Relaxed crystal structures

Y2Ni2Se (R-3m), relaxed in r2SCAN:
{"group": "R-3m", "cell": {"a": 3.935, "c": 22.666}, "sites": [["Y", "6c", 0, 0, 0.4176], ["Ni", "6c", 0, 0, 0.1694], ["Se", "3a", 0, 0, 0]]}

GdY2Ni9 (R-3m), relaxed in r2SCAN:
{"group": "R-3m", "cell": {"a": 4.939, "c": 24.124}, "sites": [["Gd", "3a", 0, 0, 0], ["Y", "6c", 0, 0, 0.1388], ["Ni", "3b", 0, 0, 0.5], ["Ni", "6c", 0, 0, 0.3332], ["Ni", "18h", 0.1662, 0.8338, 0.2519]]}
